Relaxed surfaces of LaPtGe2 (Immm)

Miller indices refer to the conventional cell with roughly a = 4.5 Å, b = 8.9 Å, c = 17.1 Å. A slab's termination, or an adsorbate's site, needn't be the most stable one. Unless it was free, the lattice is the bulk crystal's, which may come from another functional.

A (105) slab (24 Ge, 12 La and 12 Pt atoms), relaxed in RPBE:
48
Lattice="9.0172 0 0 -4.5086 14.1764 0 0 0 22.4031" pbc="T T F"
La 4.509 1.095 8.299
Pt 2.296 3.506 8.339
Pt 6.721 3.506 8.339
Ge 4.509 9.22 8.319
Ge -1.37 12.428 8.288
Ge 1.37 12.428 8.288
Ge 4.509 4.588 8.419
La 4.509 12.418 8.379
Ge 1.265 1.265 8.541
Ge 7.752 1.265 8.541
Ge 0 4.445 8.631
Ge 0 9.117 8.624
La 2.35 6.837 8.781
La 6.667 6.837 8.781
Pt -2.249 10.147 9.215
Pt 2.249 10.147 9.215
Pt -2.263 13.998 10.406
Pt 2.263 13.998 10.406
Ge 0 5.694 11.032
Ge 4.509 5.7 10.956
La 0 11.68 11.022
Ge -3.179 11.759 11.134
Ge 3.179 11.759 11.134
La 2.316 3.187 11.202
La 6.702 3.187 11.202
Ge -1.33 8.792 11.269
Ge 1.33 8.792 11.269
Ge 0 0.681 11.371
Ge 4.509 0.675 11.447
La 4.509 8.871 11.381
Pt 2.246 6.553 11.997
Pt 6.771 6.553 11.997
Pt -2.26 10.404 13.188
Pt 2.26 10.404 13.188
La -2.159 13.715 13.623
La 2.159 13.715 13.623
Ge 0 1.93 13.772
Ge 4.509 11.434 13.779
Ge -1.265 5.11 13.863
Ge 1.265 5.11 13.863
Ge 4.509 1.787 13.984
La 0 8.133 14.024
Pt 2.296 2.869 14.064
Pt 6.721 2.869 14.064
La 4.509 5.28 14.104
Ge 3.139 8.124 14.115
Ge 5.878 8.124 14.115
Ge 0 11.331 14.084

A (105) slab with H added as an adsorbate (24 Ge, 1 H, 12 La and 12 Pt atoms), relaxed in RPBE with the first 28 atoms held:
49
Lattice="9.0172 0 0 -4.5086 14.1764 0 0 0 22.4031" pbc="T T F"
La 4.509 1.095 7.049
Ge -1.37 12.428 7.038
Ge 1.37 12.428 7.038
Pt 2.296 3.506 7.089
Pt 6.721 3.506 7.089
Ge 4.509 9.22 7.069
La 4.509 12.418 7.129
Ge 4.509 4.588 7.169
Ge 1.265 1.265 7.291
Ge 7.752 1.265 7.291
Ge 0 4.445 7.381
Ge 0 9.117 7.374
La 2.35 6.837 7.531
La 6.667 6.837 7.531
Pt -2.249 10.147 7.965
Pt 2.249 10.147 7.965
Pt -2.263 13.998 9.156
Pt 2.263 13.998 9.156
Ge 4.509 5.7 9.706
Ge 0 5.694 9.782
La 0 11.68 9.772
Ge -3.179 11.759 9.884
Ge 3.179 11.759 9.884
La 2.316 3.187 9.952
La 6.702 3.187 9.952
Ge -1.33 8.792 10.019
Ge 1.33 8.792 10.019
La 4.509 8.871 10.131
Ge 0 0.671 10.11
Ge 4.509 0.68 10.17
Pt 2.243 6.555 10.751
Pt 6.774 6.555 10.751
Pt -2.265 10.405 11.936
Pt 2.265 10.405 11.936
La -2.138 13.714 12.379
La 2.138 13.714 12.379
Ge 0 1.897 12.489
Ge 4.509 11.432 12.531
Ge 4.509 1.901 12.617
Ge -1.262 5.1 12.607
Ge 1.262 5.1 12.607
Pt 2.27 2.844 12.812
Pt 6.747 2.844 12.812
La 0 8.119 12.771
Ge 0 11.293 12.819
La 4.509 5.313 12.854
Ge 3.131 8.127 12.873
Ge 5.886 8.127 12.873
H 4.509 0.298 13.356

A (105) slab with H added as an adsorbate (24 Ge, 1 H, 12 La and 12 Pt atoms), relaxed in RPBE with the first 28 atoms held:
49
Lattice="9.0172 0 0 -4.5086 14.1764 0 0 0 22.4031" pbc="T T F"
La 4.509 1.095 7.049
Ge -1.37 12.428 7.038
Ge 1.37 12.428 7.038
Pt 2.296 3.506 7.089
Pt 6.721 3.506 7.089
Ge 4.509 9.22 7.069
La 4.509 12.418 7.129
Ge 4.509 4.588 7.169
Ge 1.265 1.265 7.291
Ge 7.752 1.265 7.291
Ge 0 4.445 7.381
Ge 0 9.117 7.374
La 2.35 6.837 7.531
La 6.667 6.837 7.531
Pt -2.249 10.147 7.965
Pt 2.249 10.147 7.965
Pt -2.263 13.998 9.156
Pt 2.263 13.998 9.156
Ge 4.509 5.7 9.706
Ge 0 5.694 9.782
La 0 11.68 9.772
Ge -3.179 11.759 9.884
Ge 3.179 11.759 9.884
La 2.316 3.187 9.952
La 6.702 3.187 9.952
Ge -1.33 8.792 10.019
Ge 1.33 8.792 10.019
La 4.509 8.871 10.131
Ge 0 0.681 10.115
Ge 4.509 0.655 10.208
Pt 2.241 6.551 10.758
Pt 6.777 6.551 10.758
Pt -2.275 10.431 11.944
Pt 2.275 10.43 11.944
La -2.128 13.715 12.394
La 2.126 13.715 12.394
Ge 0 1.907 12.527
Ge 4.508 11.49 12.538
Ge -1.264 5.093 12.618
Ge 1.264 5.093 12.618
Ge 4.508 1.853 12.672
Pt 2.282 2.856 12.825
Pt 6.735 2.856 12.824
La 4.509 5.304 12.849
La 0 8.076 12.779
Ge 0 11.222 12.839
Ge 3.135 8.147 12.858
Ge 5.882 8.148 12.858
H -0.001 12.811 13.529

A (105) slab with H added as an adsorbate (24 Ge, 1 H, 12 La and 12 Pt atoms), relaxed in RPBE with the first 28 atoms held:
49
Lattice="9.0172 0 0 -4.5086 14.1764 0 0 0 22.4031" pbc="T T F"
La 4.509 1.095 7.049
Ge -1.37 12.428 7.038
Ge 1.37 12.428 7.038
Pt 2.296 3.506 7.089
Pt 6.721 3.506 7.089
Ge 4.509 9.22 7.069
La 4.509 12.418 7.129
Ge 4.509 4.588 7.169
Ge 1.265 1.265 7.291
Ge 7.752 1.265 7.291
Ge 0 4.445 7.381
Ge 0 9.117 7.374
La 2.35 6.837 7.531
La 6.667 6.837 7.531
Pt -2.249 10.147 7.965
Pt 2.249 10.147 7.965
Pt -2.263 13.998 9.156
Pt 2.263 13.998 9.156
Ge 4.509 5.7 9.706
Ge 0 5.694 9.782
La 0 11.68 9.772
Ge -3.179 11.759 9.884
Ge 3.179 11.759 9.884
La 2.316 3.187 9.952
La 6.702 3.187 9.952
Ge -1.33 8.792 10.019
Ge 1.33 8.792 10.019
La 4.509 8.871 10.131
Ge -0.002 0.704 10.067
Ge 4.522 0.68 10.186
Pt 2.242 6.556 10.745
Pt 6.772 6.546 10.772
Pt -2.257 10.407 11.935
Pt 2.256 10.409 11.939
Ge -0.058 1.967 12.419
La -2.198 13.719 12.363
La 2.167 13.722 12.371
Ge -1.11 5.064 12.499
Ge 4.507 11.442 12.516
Ge 4.525 1.763 12.695
Ge 1.384 5.142 12.696
Pt 2.299 2.832 12.785
La 0.018 8.145 12.784
Ge -0.007 11.345 12.833
La 4.538 5.295 12.863
Ge 3.15 8.136 12.853
Ge 5.888 8.147 12.879
Pt 6.73 2.949 13.059
H 5.833 3.663 14.249

A (105) slab with H added as an adsorbate (24 Ge, 1 H, 12 La and 12 Pt atoms), relaxed in RPBE with the first 28 atoms held:
49
Lattice="9.0172 0 0 -4.5086 14.1764 0 0 0 22.4031" pbc="T T F"
La 4.509 1.095 7.049
Ge -1.37 12.428 7.038
Ge 1.37 12.428 7.038
Pt 2.296 3.506 7.089
Pt 6.721 3.506 7.089
Ge 4.509 9.22 7.069
La 4.509 12.418 7.129
Ge 4.509 4.588 7.169
Ge 1.265 1.265 7.291
Ge 7.752 1.265 7.291
Ge 0 4.445 7.381
Ge 0 9.117 7.374
La 2.35 6.837 7.531
La 6.667 6.837 7.531
Pt -2.249 10.147 7.965
Pt 2.249 10.147 7.965
Pt -2.263 13.998 9.156
Pt 2.263 13.998 9.156
Ge 4.509 5.7 9.706
Ge 0 5.694 9.782
La 0 11.68 9.772
Ge -3.179 11.759 9.884
Ge 3.179 11.759 9.884
La 2.316 3.187 9.952
La 6.702 3.187 9.952
Ge -1.33 8.792 10.019
Ge 1.33 8.792 10.019
La 4.509 8.871 10.131
Ge 0 0.675 10.127
Ge 4.509 0.707 10.172
Pt 2.243 6.549 10.758
Pt 6.774 6.549 10.758
Pt -2.289 10.401 11.93
Pt 2.289 10.401 11.93
La -2.195 13.758 12.346
La 2.195 13.758 12.346
Ge 0 1.933 12.535
Ge 4.509 11.428 12.539
Ge -1.267 5.114 12.633
Ge 1.267 5.114 12.633
Ge 4.509 1.794 12.71
Pt 2.296 2.875 12.82
Pt 6.722 2.875 12.82
La 4.509 5.272 12.845
La 0 8.116 12.761
Ge 0 11.349 12.812
Ge 3.142 8.136 12.871
Ge 5.875 8.136 12.871
H 0 11.45 14.401

A (105) slab with CH3 added as an adsorbate (1 C, 24 Ge, 3 H, 12 La and 12 Pt atoms), relaxed in RPBE with the first 28 atoms held:
52
Lattice="9.0172 0 0 -4.5086 14.1764 0 0 0 22.4031" pbc="T T F"
La 4.509 1.095 7.049
Ge -1.37 12.428 7.038
Ge 1.37 12.428 7.038
Pt 2.296 3.506 7.089
Pt 6.721 3.506 7.089
Ge 4.509 9.22 7.069
La 4.509 12.418 7.129
Ge 4.509 4.588 7.169
Ge 1.265 1.265 7.291
Ge 7.752 1.265 7.291
Ge 0 4.445 7.381
Ge 0 9.117 7.374
La 2.35 6.837 7.531
La 6.667 6.837 7.531
Pt -2.249 10.147 7.965
Pt 2.249 10.147 7.965
Pt -2.263 13.998 9.156
Pt 2.263 13.998 9.156
Ge 4.509 5.7 9.706
Ge 0 5.694 9.782
La 0 11.68 9.772
Ge -3.179 11.759 9.884
Ge 3.179 11.759 9.884
La 2.316 3.187 9.952
La 6.702 3.187 9.952
Ge -1.33 8.792 10.019
Ge 1.33 8.792 10.019
La 4.509 8.871 10.131
Ge 0 0.672 10.138
Ge 4.509 0.707 10.174
Pt 2.245 6.553 10.758
Pt 6.772 6.552 10.759
Pt -2.281 10.406 11.919
Pt 2.281 10.405 11.918
La -2.196 13.761 12.331
La 2.195 13.762 12.331
Ge 4.509 11.415 12.541
Ge 0 1.918 12.558
Ge -1.273 5.119 12.635
Ge 1.26 5.113 12.622
Ge 4.508 1.786 12.728
Pt 2.295 2.877 12.818
Pt 6.722 2.876 12.819
La 4.505 5.267 12.846
La 0 8.129 12.763
Ge 3.144 8.136 12.87
Ge 5.873 8.136 12.869
Ge 0 11.309 12.885
C -0.001 10.872 14.9
H -0.007 9.788 15.131
H -0.897 11.297 15.371
H 0.902 11.285 15.368
